Relaxed structures: amorphous Ge45Sb8Se28Te19

A learned potential made each cell by melting and quenching, and DFT then relaxed it at 0 K.

A cell of the glass, with its volume free (Ge45Sb8Se28Te19), relaxed in r2SCAN+rVV10:
100
Lattice="14.157 0 0 0 14.157 0 0 0 14.157" pbc="T T T"
Se 7.729 8.43 0.172
Te 3.467 4.299 0.264
Ge 4.156 10.264 0.433
Se 8.975 4.62 0.778
Se 2.323 11.9 0.793
Ge 5.115 2.369 1.238
Ge 3.77 14.135 1.277
Ge 10.802 11.222 1.437
Sb 12.323 1.635 1.464
Sb 0.294 9.094 1.62
Sb 12.937 12.917 1.646
Se 7.354 13.15 1.626
Ge 7.085 5.782 1.865
Se 0.226 6.504 2.026
Ge 10.522 7.326 2
Ge 12.205 5.398 2.423
Te 0.513 2.757 2.646
Se 4.571 9.167 2.576
Ge 8.079 7.942 2.656
Se 6.096 3.863 3.036
Ge 9.022 12.072 2.967
Te 11.887 9.393 3.084
Ge 5.439 13.246 3.053
Ge 2.246 0.757 3.18
Ge 8.424 2.87 3.371
Ge 5.455 10.903 3.93
Te 2.903 5.839 4.038
Ge 1.573 8.141 4.258
Se 9.326 4.874 4.489
Se 7.824 10.485 4.472
Te 0.987 12.978 4.539
Se 9.984 13.385 4.664
Te 3.655 2.087 4.954
Ge 5.726 0.435 5.224
Se 12.513 5.418 5.239
Se 12.288 1.794 5.471
Ge 0.006 3.461 5.466
Se 6.409 7.216 5.632
Se 7.671 1.83 5.683
Ge 14.112 7.075 5.867
Ge 4.49 5.864 6.069
Ge 4.136 10.788 6.05
Ge 8.123 12.518 6.123
Ge 10.313 8.764 6.304
Ge 7.995 5.566 6.379
Ge 2.698 12.737 6.544
Se 2.452 9.141 6.567
Ge 13.459 14.102 6.699
Se 12.827 8.915 7.027
Ge 7.019 3.478 7.434
Ge 4.747 13.823 7.391
Ge 10.598 0.941 7.502
Sb 4.356 3.704 7.715
Se 1.033 6.034 7.741
Ge 3.215 7.118 7.749
Te 9.948 11.193 7.67
Se 0.82 1.555 7.792
Te 9.435 6.975 8.116
Te 5.693 11.349 8.105
Se 10.257 3.332 8.183
Te 1.439 12.053 8.689
Se 8.247 0.276 9.046
Sb 12.781 3.848 9.129
Ge 12.904 8.354 9.407
Te 4.303 0.999 9.557
Ge 8.204 2.768 9.661
Se 12.056 0.07 9.769
Ge 1.587 0.364 9.805
Se 5.53 4.979 9.753
Ge 9.397 9.791 9.974
Se 1.027 8.617 10.154
Ge 3.905 10.645 10.162
Ge 12.272 6.191 10.439
Sb 3.838 6.815 10.438
Se 11.873 10.279 10.363
Te 1.509 4.184 10.666
Ge 9.819 13.999 10.798
Te 5.979 8.766 10.876
Ge 12.358 2.139 11.194
Se 8.557 5.377 11.217
Te 8.763 11.847 11.849
Se 4.56 12.41 11.787
Ge 3.362 2.762 12.131
Sb 0.143 6.137 12.246
Ge 10.524 6.342 12.194
Ge 0.999 9.972 12.232
Te 10.046 1.905 12.443
Ge 1.87 12.643 12.516
Ge 6.05 10.732 12.877
Te 13.016 12.892 12.949
Te 6.582 1.996 13.127
Ge 7.4 4.499 13.133
Ge 11.044 10.42 13.127
Ge 13.641 1.289 13.217
Se 13.214 8.886 13.412
Se 1.894 1.166 13.511
Te 12.169 4.699 13.539
Te 2.635 8.325 13.657
Sb 5.508 6.237 13.831
Ge 10.066 8.192 13.839

A cell of the glass, with its volume free (Ge45Sb8Se28Te19), relaxed in r2SCAN+rVV10:
100
Lattice="14.1828 0 0 0 14.1828 0 0 0 14.1828" pbc="T T T"
Se 9.82 11.61 0.084
Te 3.859 12.097 0.114
Te 4.677 5.376 0.166
Ge 8.259 8.285 0.482
Ge 12.438 8.901 0.612
Ge 9.543 1.258 0.932
Ge 13.973 10.88 0.992
Te 2.174 1.264 1.217
Ge 10.176 9.557 1.308
Sb 4.884 2.402 1.405
Se 11.639 2.54 1.353
Ge 0.929 6.556 1.514
Ge 2.497 8.552 1.528
Ge 7.778 3.066 1.599
Ge 12.696 12.936 1.63
Ge 9.997 4.342 1.693
Ge 10.262 13.206 1.79
Se 12.846 7.132 2.124
Ge 5.092 8.152 2.073
Se 5.905 0.025 2.432
Se 7.653 7.136 2.532
Ge 3.407 13.255 2.604
Se 1.126 4.479 2.83
Se 1.236 10.281 2.751
Se 5.22 10.224 3.405
Se 13.371 14.045 3.63
Ge 9.96 9.991 3.77
Se 9.257 12.384 3.803
Se 10.719 5.064 3.852
Ge 12.063 2.848 3.964
Sb 3.716 4.064 4.042
Te 4.051 6.858 4.27
Te 6.719 3.711 4.481
Se 10.01 1.487 4.606
Se 12.167 10.337 4.565
Ge 8.493 8.144 4.842
Sb 6.535 0.744 4.953
Ge 0.086 5.056 5.102
Te 0.67 7.671 5.104
Ge 11.38 13.507 5.22
Ge 6.417 9.53 5.336
Te 3.794 0.816 5.684
Ge 8.579 5.259 5.825
Ge 12.289 8.197 5.813
Se 2.749 10.942 5.99
Te 6.598 11.967 6.468
Te 2.383 4.652 6.626
Ge 9.526 2.922 6.658
Sb 4.795 8.09 7.038
Ge 4.042 12.696 7.075
Se 11.906 3.167 7.212
Te 0.301 13.602 7.331
Te 6.465 5.789 7.737
Se 9.073 8.996 7.698
Ge 1.014 11.156 7.685
Ge 1.702 8.053 7.815
Ge 11.1 0.313 8.041
Ge 1.211 2.556 7.958
Te 13.412 9.243 8.106
Te 8.536 1.142 8.324
Te 10.943 11.844 8.468
Sb 11.641 5.381 8.672
Ge 8.009 11.038 8.928
Ge 7.633 7.702 9.086
Te 3.619 2.043 9.196
Te 5.719 9.359 9.627
Ge 3.558 13.406 9.583
Ge 0.336 0.508 9.807
Ge 0.797 4.225 9.831
Se 9.414 4.579 9.772
Te 2.35 10.485 9.811
Ge 1.589 6.528 9.917
Se 12.086 1.035 10.3
Se 3.938 6.353 10.451
Se 11.141 7.942 10.499
Te 5.952 13.154 10.604
Se 12.826 4.512 10.786
Ge 9.096 6.721 10.818
Ge 10.95 11.608 11.047
Ge 1.548 12.846 11.205
Te 6.309 3.179 11.451
Se 8.933 10.345 11.469
Sb 2.078 2.692 11.574
Se 13.065 10.602 11.644
Ge 3.983 4.513 11.952
Ge 0.695 7.286 12.109
Ge 11.371 13.829 12.147
Ge 12.647 8.329 12.377
Se 9.395 0.859 12.743
Ge 2.993 0.19 12.992
Sb 5.693 0.796 12.987
Sb 2.574 8.931 13.017
Ge 7.476 11.727 13.067
Ge 8.571 6.36 13.178
Ge 1.396 11.296 13.296
Se 0.803 5.373 13.58
Ge 7.1 4.444 13.708
Se 13.195 14.16 13.682
Se 10.669 5.491 13.861
Se 6.448 9.622 13.913

A cell of the glass, with its volume free (Ge45Sb8Se28Te19), relaxed in r2SCAN+rVV10:
100
Lattice="14.2059 0 0 0 14.2059 0 0 0 14.2059" pbc="T T T"
Te 11.967 8.888 0.382
Ge 8.099 7.35 0.624
Se 4.53 3.395 0.96
Sb 10.652 6.496 1.015
Ge 1.373 6.816 1.144
Sb 3.872 7.782 1.058
Sb 11.228 13.644 1.142
Sb 7.162 13.599 1.566
Te 9.103 3.069 1.707
Te 3.917 11.642 1.733
Ge 8.106 11.087 2
Ge 13.351 3.887 2.137
Ge 13.695 8.062 2.168
Se 1.5 4.773 2.353
Ge 9.329 0.579 2.634
Sb 2.114 1.517 2.628
Ge 6.393 4.117 2.742
Se 0.07 12.279 2.678
Te 10.596 11.44 2.772
Ge 7.001 7.551 2.892
Ge 2.305 13.105 3.212
Se 13.864 1.783 3.371
Ge 0.317 9.994 3.465
Te 4.714 6.335 3.563
Ge 12.548 6.255 3.582
Se 6.984 9.808 3.71
Se 5.214 0.409 4.242
Te 8.601 6.013 4.28
Te 10.584 8.025 4.416
Te 2.625 9.657 4.688
Ge 5.954 2.599 4.887
Ge 9.263 0.588 5.126
Ge 12.999 12.66 5.1
Se 11.225 4.265 5.167
Se 12.854 10.018 5.262
Ge 2.717 12.237 5.483
Se 8.503 12.514 5.467
Se 2.702 3.968 5.586
Se 14.016 6.632 5.589
Se 11.389 0.817 6.216
Se 7.985 2.305 6.153
Ge 4.767 13.511 6.357
Ge 6.637 6.344 6.535
Ge 12.728 2.986 6.551
Ge 11.637 6.283 6.708
Ge 0.4 8.864 6.731
Se 0.757 12.893 6.668
Te 5.204 8.579 6.82
Ge 4.532 3.174 6.865
Ge 0.868 4.395 7.139
Ge 6.903 12.505 7.23
Ge 9.289 9.365 7.836
Se 8.692 6.877 7.856
Ge 6.869 10.163 7.997
Te 3.942 0.998 8.159
Se 2.03 6.619 8.232
Ge 5.563 4.924 8.389
Se 11.876 12.197 8.517
Se 11.747 4.275 8.673
Te 2.567 10.346 8.674
Sb 12.887 0.431 8.768
Te 12.613 8.477 8.795
Se 1.148 3.097 9.33
Te 7.784 13.681 9.365
Te 7.547 3.629 9.767
Ge 0.219 6.875 9.788
Ge 4.028 6.354 9.896
Ge 13.614 4.463 10.14
Ge 13.837 11.423 10.137
Ge 3.75 12.354 10.061
Ge 8.664 6.159 10.244
Ge 3.951 8.857 10.325
Ge 10.078 12.508 10.418
Te 9.377 9.738 10.514
Te 5.902 10.672 10.487
Se 0.579 13.831 10.488
Se 11.39 1.105 10.791
Se 6.571 7.125 11.313
Ge 11.811 9.041 11.526
Se 3.343 2.851 11.575
Se 0.751 8.151 11.941
Ge 3.14 5.201 11.974
Se 2.511 11.576 12.231
Se 12.469 11.456 12.266
Ge 13.023 14.103 12.329
Ge 7.371 3.403 12.424
Te 10.849 5.66 12.462
Ge 13.237 4.604 12.587
Ge 3.065 9.133 12.653
Se 5.36 14.142 12.744
Ge 5.181 2.325 13.003
Ge 1.024 6.013 13.072
Ge 6.935 5.769 13.239
Sb 9.637 2.181 13.265
Sb 8.961 13.546 13.484
Ge 4.601 5.564 13.931
Te 7.953 9.785 13.91
Ge 3.417 13.151 13.892
Se 13.308 2.722 13.987
Te 1.541 0.699 14.13

A cell of the glass, with its volume free (Ge45Sb8Se28Te19), relaxed in r2SCAN+rVV10:
100
Lattice="14.1199 0 0 0 14.1199 0 0 0 14.1199" pbc="T T T"
Te 0.705 7.412 0.026
Te 7.844 10.733 0.037
Se 12.727 10.792 0.145
Sb 1.14 10.23 0.19
Se 6.37 0.505 0.333
Ge 14.013 1.165 0.361
Se 10.636 7.719 0.431
Sb 9.013 0.868 0.922
Sb 0.31 3.868 0.89
Ge 3.356 5.891 0.955
Se 1.491 13.636 1.057
Ge 8.741 6.546 1.256
Ge 6.033 9.328 1.298
Ge 3.919 2.102 1.611
Te 5.568 4.283 1.59
Se 12.004 0.93 1.763
Ge 9.746 4.263 1.88
Ge 12.124 3.327 2.317
Te 4.444 11.219 2.254
Ge 5.862 13.427 2.34
Ge 13.8 12.616 2.527
Ge 7.402 7.898 2.924
Te 0.995 10.237 3.101
Te 1.833 3.194 3.194
Te 13.598 6.518 3.381
Te 3.523 7.409 3.422
Se 7.92 12.992 3.473
Se 4.584 0.817 3.659
Te 8.255 2.831 3.665
Ge 12.571 9.194 3.677
Se 9.026 9.462 3.685
Ge 4.677 4.923 4.07
Se 10.273 6.129 4.199
Se 11.425 11.88 4.348
Ge 1.772 5.679 4.507
Se 0.572 13.97 4.505
Ge 10.361 0.96 4.553
Ge 6.562 6.341 4.696
Te 12.376 2.987 4.936
Ge 8.533 4.953 5.282
Ge 6.881 13.786 5.506
Ge 12.214 5.682 5.64
Ge 12.542 13.804 5.664
Sb 5.725 10.117 5.848
Ge 1.512 12.097 5.944
Ge 8.385 9.808 5.984
Te 13.137 8.795 6.29
Ge 10.025 11.675 6.305
Ge 5.745 7.565 6.631
Se 9.137 14.036 6.661
Se 2.914 13.947 6.88
Se 5.673 3.398 6.966
Ge 1.235 5.88 7.138
Se 9.208 7.866 7.248
Se 9.317 3.927 7.309
Ge 3.474 7.044 7.47
Ge 11.968 10.722 7.581
Se 1.82 3.557 7.741
Te 13.705 12.663 7.913
Se 2.683 9.196 8.222
Ge 4.729 10.449 8.283
Ge 7.253 4.549 8.425
Ge 3.994 3.734 8.633
Ge 11.856 5.729 8.648
Ge 3.83 12.693 8.613
Ge 7.035 7.069 8.73
Se 8.201 11.159 9.006
Se 12.321 3.287 9.066
Te 5.928 0.017 9.221
Se 4.343 5.952 9.509
Ge 9.243 8.827 9.644
Sb 0.199 6.862 9.745
Se 11.675 9.677 9.689
Se 10.72 13.566 9.671
Ge 4.844 2.171 10.406
Se 10.231 6.284 10.414
Sb 6.306 9.98 10.381
Ge 0.159 4.08 10.491
Te 1.128 0.904 10.622
Ge 2.37 12.602 10.623
Te 7.164 3.295 10.806
Te 0.75 10.579 10.878
Ge 10.592 3.338 11.067
Ge 10.558 11.535 11.13
Ge 11.156 0.9 11.519
Sb 6.599 12.569 11.665
Ge 12.192 6.74 11.927
Ge 1.971 6.933 11.854
Se 3.808 8.586 12.059
Ge 12.886 11.862 12.117
Ge 13.342 0.174 12.341
Se 12.488 4.259 12.505
Te 3.024 4.531 12.508
Sb 3.313 1.522 12.592
Ge 9.171 8.799 12.761
Te 3.934 12.664 12.756
Te 7.338 6.662 13.05
Se 9.843 13.597 13.045
Se 9.123 3.151 13.882
Ge 4.936 7.6 13.962

A cell of the glass, with its volume free (Ge45Sb8Se28Te19), relaxed in r2SCAN+rVV10:
100
Lattice="14.1982 0 0 0 14.1982 0 0 0 14.1982" pbc="T T T"
Te 2.845 11.199 0.233
Se 6.976 12.545 0.226
Se 11.438 2.489 0.4
Se 8.174 8.909 0.44
Se 2.775 7.105 0.501
Sb 9.648 12.917 0.778
Ge 6.541 0.815 0.927
Ge 4.939 6.054 0.967
Ge 13.594 11.474 1.165
Ge 3.73 13.466 1.434
Te 8.48 4.672 1.519
Ge 9.674 7.141 1.477
Se 1.841 3.683 1.687
Te 11.937 9.444 2.03
Se 8.805 0.85 2.149
Ge 14.001 0.669 2.207
Se 12.272 13.215 2.373
Ge 10.843 3.331 2.721
Te 12.304 5.652 2.678
Sb 3.198 10.158 3.201
Te 8.484 11.412 3.157
Se 1.791 13.839 3.211
Ge 0.889 11.542 3.313
Se 5.033 12.158 3.285
Te 4.997 1.765 3.392
Ge 5.273 6.196 3.466
Sb 0.485 4.512 3.744
Te 6.412 8.581 3.696
Ge 9.061 7.848 3.838
Te 1.137 7.888 3.782
Ge 7.318 4.892 3.885
Ge 10.429 9.976 4.075
Te 13.298 2.056 4.267
Ge 8.274 13.865 4.462
Ge 3.314 5.955 5.144
Ge 5.407 13.775 5.126
Ge 6.367 3.07 5.192
Se 8.982 5.921 5.258
Ge 13.805 11.233 5.537
Te 10.766 13.899 5.599
Ge 14.054 8.761 5.835
Ge 11.379 11.4 5.902
Ge 3.747 9.935 5.96
Se 12.121 7.38 6.1
Se 8.032 1.963 6.42
Se 3.253 13.575 6.358
Sb 4.118 3.538 6.454
Ge 6.739 8.146 6.484
Se 4.249 7.597 6.819
Te 6.09 10.849 6.819
Te 12.06 3.805 7.026
Se 0.368 12.012 7.785
Ge 2.225 10.411 7.896
Sb 0.177 1.992 8.037
Se 1.021 8.255 7.978
Ge 10.957 11.037 8.329
Ge 10.527 1.915 8.448
Ge 11.611 7.609 8.448
Ge 4.437 13.774 8.441
Se 9.678 9.006 8.609
Sb 6.711 1.198 8.727
Se 1.373 4.202 8.722
Te 9.048 12.826 8.754
Te 5.306 3.746 9.071
Ge 11.56 5.198 9.238
Se 9.403 4.076 9.497
Ge 5.615 11.631 9.455
Ge 13.41 8.854 9.609
Te 2.351 0.591 9.836
Ge 13.039 11.391 9.798
Se 7.043 6.909 9.929
Ge 2.946 3.132 10.246
Te 3.234 10.58 10.244
Te 12.643 1.566 10.281
Ge 6.807 9.239 10.618
Se 3.458 6.294 10.882
Sb 13.196 4.465 11.265
Ge 8.701 12.623 11.352
Se 6.027 0.891 11.596
Te 13.86 7.531 11.77
Ge 9.044 3.862 11.968
Ge 7.871 6.066 11.991
Se 10.074 7.218 11.956
Ge 6.208 12.635 12.039
Ge 2.776 8.242 12.235
Ge 8.867 9.256 12.198
Se 10.396 11.067 12.232
Ge 2.895 4.513 12.375
Se 9.8 0.291 12.488
Ge 1.831 13.095 12.543
Se 5.329 9.103 12.655
Ge 7.875 1.803 12.968
Ge 11.218 4.409 13.148
Se 13.598 13.437 13.12
Se 2.647 0.971 13.689
Te 5.098 3.878 13.738
Ge 6.527 7.341 13.734
Sb 0.107 1.647 13.92
Ge 1.118 5.276 14.115
Ge 11.703 6.706 14.175

A cell of the glass, with its volume free (Ge45Sb8Se28Te19), relaxed in r2SCAN+rVV10:
100
Lattice="14.2008 0 0 0 14.2008 0 0 0 14.2008" pbc="T T T"
Se 13.001 1.223 0.04
Te 8.934 6.246 0.022
Se 1.322 9.131 0.343
Ge 9.843 9.966 0.286
Ge 1.887 5.401 0.442
Te 4.382 6.554 0.456
Se 12.408 7.539 0.478
Sb 5.903 1.745 0.671
Ge 13.383 10.54 0.835
Ge 6.838 7.519 1.041
Se 7.25 10.031 0.999
Ge 2.687 11.013 0.97
Te 2.502 2.894 1.221
Ge 12.557 5.229 1.614
Se 10.685 11.782 1.862
Te 0.838 12.659 1.881
Sb 9.805 2.85 2.024
Se 7.255 3.457 2.093
Ge 10.049 7.73 2.103
Sb 8.297 12.829 2.359
Te 4.936 13.779 2.407
Se 0.664 5.965 2.617
Te 4.083 10.073 2.929
Se 13.234 2.502 3.211
Ge 1.108 3.677 3.24
Se 7.77 7.008 3.213
Ge 9.352 0.734 3.618
Se 11.435 6.219 3.657
Te 13.71 9.605 3.864
Ge 1.984 9.723 4.506
Sb 9.806 4.265 4.554
Se 12.941 13.37 4.651
Se 1.877 0.675 4.806
Ge 4.357 0.282 4.929
Te 4.508 6.627 4.881
Ge 7.438 8.748 5.041
Te 4.914 2.857 5.149
Se 7.877 1.75 5.207
Ge 11.083 0.53 5.328
Ge 2.347 3.032 5.262
Te 9.878 10.05 5.289
Sb 12.193 2.972 5.6
Ge 2.35 7.674 5.938
Ge 12.675 11.147 5.976
Ge 2.684 11.2 6.403
Te 6.677 11.957 6.467
Ge 0.096 0.088 6.624
Te 8.043 6.579 6.649
Ge 4.351 13.055 7.064
Se 1.171 3.703 7.208
Ge 5.535 8.066 7.187
Se 10.307 13.765 7.324
Ge 8.081 0.638 7.433
Se 0.601 11.925 7.411
Te 12.232 6.786 7.626
Ge 2.239 5.821 7.668
Se 3.048 9.21 7.78
Ge 9.809 9.884 7.922
Te 4.863 5.57 8.243
Ge 9.789 7.465 8.381
Te 9.294 2.937 8.753
Ge 7.712 11.123 8.764
Ge 12.202 4.083 8.889
Se 11.763 10.784 8.874
Ge 13.462 8.885 9.065
Te 4.593 2.103 9.16
Se 6.04 9.612 9.652
Ge 7.456 4.756 9.768
Ge 3.945 13.785 9.797
Se 1.475 6.221 9.906
Te 1.006 0.087 10.054
Te 7.266 13.41 10.125
Sb 0.315 2.891 10.435
Ge 9.188 6.379 10.5
Ge 3.748 5.792 10.704
Se 11.218 0.167 10.971
Ge 11.287 5.2 10.955
Ge 9.107 1.678 11.236
Se 2.484 10.965 11.299
Se 12.697 8.727 11.446
Sb 4.149 3.276 11.669
Ge 6.583 8.522 11.803
Ge 12.534 1.931 11.989
Ge 1.704 8.74 12.024
Ge 4.165 7.736 12.247
Ge 9.13 8.144 12.232
Se 9.734 11.329 12.237
Te 6.842 4.009 12.26
Ge 2.027 1.024 12.454
Se 10.673 3.434 12.545
Ge 12.7 6.593 12.481
Ge 7.661 12.506 12.556
Se 13.259 11.918 12.705
Se 4.275 13.952 12.662
Se 0.192 4.908 12.955
Ge 6.181 10.61 13.056
Ge 3.892 11.608 13.076
Ge 11.143 13.206 13.356
Ge 0.415 13.691 13.649
Sb 8.333 0.329 14.178
